Relaxed structures from a DFT study of a free-standing (101) film of 6 cation layers cut from rutile (P42/mnm) GeO2; 2×1 cell, with 1 H2O taken up on each face per 46 Å² cell

They can include metastable forms, forms that only their symmetry keeps from distorting, and reference structures, such as a clean host or a free molecule. Many lattices were held, and may come from another functional. Learned potentials proposed many of the starting structures, and made any amorphous part.

A film (24 Ge, 4 H and 50 O atoms), relaxed in r2SCAN+rVV10:
78
Lattice="8.8083 0 0 0 5.2593 0 0 0 29.5" pbc="T T F"
O 1.421 5.194 7.017
H 0.496 0.207 7.177
H 2.793 3.387 7.216
O 3.687 1.212 7.888
O 7.41 3.732 7.936
O 3.319 3.786 7.925
O 7.945 1.125 7.96
Ge 2.342 0.123 8.513
Ge 4.375 2.505 8.848
Ge 8.571 2.594 8.806
Ge 6.858 5.176 8.808
O 5.798 1.427 9.443
O 1.342 1.524 9.378
O 0.804 4.057 9.429
O 5.304 4.068 9.434
O 3.053 0.051 10.313
O 3.544 2.671 10.446
O 7.483 0.029 10.499
O 7.907 2.65 10.495
Ge 2.164 1.519 11.089
Ge 0.062 4.154 11.135
Ge 4.399 4.203 11.111
Ge 6.576 1.536 11.183
O 0.869 0.409 11.867
O 5.237 0.426 11.867
O 1.353 3.024 11.87
O 5.728 3.051 11.889
O 3.047 1.598 12.794
O 7.439 1.591 12.841
O 7.978 4.222 12.819
O 3.533 4.252 12.785
Ge 2.211 3.097 13.539
Ge 4.376 0.487 13.551
Ge 8.803 0.469 13.552
Ge 6.608 3.119 13.551
O 0.845 1.979 14.274
O 5.252 1.985 14.287
O 1.356 4.612 14.268
O 5.74 4.621 14.273
O 7.951 0.534 15.232
O 3.549 0.553 15.227
O 3.058 3.182 15.214
O 7.443 3.175 15.225
Ge 8.807 2.039 15.95
Ge 2.196 4.686 15.945
Ge 4.414 2.064 15.961
Ge 6.577 4.679 15.953
O 1.371 0.935 16.679
O 5.735 0.912 16.716
O 0.833 3.565 16.658
O 5.247 3.566 16.707
O 3.553 2.137 17.627
O 7.93 2.108 17.614
O 7.437 4.735 17.637
O 3.071 4.751 17.629
Ge 8.777 3.624 18.316
Ge 2.263 1.006 18.361
Ge 6.601 0.959 18.393
Ge 4.365 3.642 18.41
O 1.301 2.51 19.003
O 0.877 5.131 19
O 5.745 2.491 19.054
O 5.253 5.112 19.186
O 3.007 1.103 20.069
O 7.504 1.093 20.069
O 3.542 3.637 20.121
O 8 3.733 20.058
Ge 1.966 2.566 20.692
Ge 6.574 2.659 20.652
Ge 0.251 5.243 20.692
Ge 4.54 5.041 20.985
O 1.339 4.035 21.539
O 0.805 1.428 21.563
O 5.517 1.379 21.574
O 5.888 3.954 21.61
H 4.991 1.777 22.285
H 2.696 4.954 22.323
O 3.621 5.227 22.483

A film (24 Ge, 4 H and 50 O atoms), relaxed in r2SCAN+rVV10:
78
Lattice="8.8083 0 0 0 5.2593 0 0 0 29.5" pbc="T T F"
O 5.095 2.745 7.024
H 3.339 4.078 7.105
H 6.033 2.982 7.162
O 2.798 3.752 7.847
O 3.38 1.01 7.949
O 7.476 3.696 7.948
O 7.944 1.048 7.957
Ge 4.356 2.387 8.589
Ge 8.55 2.497 8.806
Ge 6.808 5.135 8.809
Ge 2.247 5.203 8.816
O 5.77 1.403 9.431
O 1.258 1.462 9.442
O 0.822 4.073 9.425
O 5.263 4.109 9.382
O 3.533 2.662 10.307
O 3.024 0.017 10.456
O 7.488 0.026 10.488
O 7.907 2.668 10.489
Ge 2.19 1.567 11.116
Ge 4.434 4.145 11.062
Ge 6.55 1.52 11.156
Ge 0.039 4.173 11.156
O 0.861 0.429 11.881
O 5.243 0.396 11.859
O 5.724 3.029 11.869
O 1.36 3.055 11.862
O 3.061 1.616 12.786
O 7.432 1.589 12.824
O 3.559 4.22 12.785
O 7.97 4.22 12.824
Ge 4.386 0.465 13.532
Ge 8.801 0.48 13.549
Ge 2.223 3.114 13.544
Ge 6.606 3.104 13.547
O 0.849 1.989 14.267
O 5.253 1.976 14.276
O 1.36 4.619 14.267
O 5.747 4.611 14.27
O 7.955 0.536 15.227
O 3.552 0.55 15.212
O 3.059 3.18 15.219
O 7.446 3.17 15.221
Ge 0.004 2.042 15.946
Ge 2.2 4.689 15.943
Ge 6.582 4.675 15.947
Ge 4.417 2.059 15.952
O 1.376 0.939 16.674
O 5.738 0.908 16.709
O 0.835 3.569 16.655
O 5.251 3.562 16.7
O 3.559 2.135 17.622
O 7.934 2.108 17.61
O 7.441 4.735 17.631
O 3.075 4.752 17.624
Ge 8.781 3.624 18.313
Ge 2.268 1.007 18.358
Ge 6.604 0.959 18.386
Ge 4.369 3.64 18.403
O 1.306 2.511 18.998
O 5.749 2.49 19.048
O 0.88 5.132 18.995
O 5.256 5.112 19.179
O 3.01 1.103 20.065
O 7.507 1.093 20.064
O 3.546 3.638 20.114
O 8.004 3.733 20.052
Ge 6.579 2.659 20.646
Ge 1.969 2.567 20.687
Ge 0.255 5.245 20.687
Ge 4.544 5.04 20.979
O 1.342 4.036 21.533
O 0.808 1.43 21.557
O 5.519 1.38 21.568
O 5.892 3.954 21.604
H 4.992 1.778 22.277
H 2.7 4.953 22.316
O 3.625 5.223 22.476

A film (24 Ge, 4 H and 50 O atoms), relaxed in r2SCAN+rVV10:
78
Lattice="8.8083 0 0 0 5.2593 0 0 0 30.1" pbc="T T F"
H 1.745 0.493 7.01
O 1.261 0.061 7.724
H 8.775 0.615 8.137
O 3.709 1.038 8.522
O 3.145 3.643 8.54
O 7.969 1.129 8.554
O 7.479 3.741 8.573
Ge 2.399 5.167 9.157
Ge 4.205 2.493 9.373
Ge 8.677 2.615 9.448
Ge 6.746 5.093 9.477
O 5.825 1.428 9.995
O 1.349 1.507 10.003
O 5.293 4.039 10.042
O 0.856 4.094 10.049
O 3.048 0.013 10.974
O 7.508 0.04 11.096
O 3.576 2.62 11.076
O 7.931 2.671 11.092
Ge 2.173 1.511 11.698
Ge 4.4 4.178 11.725
Ge 6.57 1.545 11.76
Ge 0.076 4.168 11.767
O 0.87 0.417 12.488
O 5.247 0.42 12.464
O 1.365 3.03 12.48
O 5.745 3.053 12.486
O 3.046 1.588 13.413
O 7.443 1.593 13.431
O 3.555 4.234 13.408
O 7.982 4.224 13.432
Ge 4.389 0.484 14.154
Ge 8.803 0.475 14.165
Ge 2.219 3.094 14.152
Ge 6.616 3.112 14.157
O 0.846 1.982 14.884
O 5.259 1.985 14.891
O 1.363 4.613 14.877
O 5.752 4.619 14.878
O 3.561 0.549 15.835
O 7.954 0.536 15.84
O 3.061 3.177 15.828
O 7.449 3.173 15.833
Ge 0.005 2.041 16.561
Ge 4.421 2.062 16.568
Ge 2.204 4.687 16.551
Ge 6.583 4.677 16.559
O 1.378 0.936 17.286
O 5.742 0.911 17.322
O 0.839 3.567 17.267
O 5.252 3.565 17.312
O 3.562 2.136 18.236
O 7.937 2.108 18.223
O 3.076 4.75 18.237
O 7.443 4.734 18.243
Ge 8.785 3.625 18.925
Ge 2.27 1.005 18.969
Ge 6.607 0.958 18.999
Ge 4.371 3.641 19.017
O 1.308 2.51 19.61
O 0.882 5.132 19.608
O 5.753 2.491 19.66
O 5.259 5.112 19.792
O 3.011 1.102 20.678
O 7.509 1.092 20.677
O 3.549 3.636 20.727
O 8.007 3.732 20.664
Ge 1.97 2.565 21.299
Ge 6.581 2.658 21.258
Ge 0.257 5.242 21.3
Ge 4.547 5.038 21.593
O 1.344 4.033 22.147
O 0.81 1.427 22.171
O 5.519 1.379 22.179
O 5.897 3.953 22.216
H 4.994 1.777 22.889
H 2.703 4.946 22.928
O 3.628 5.216 23.09
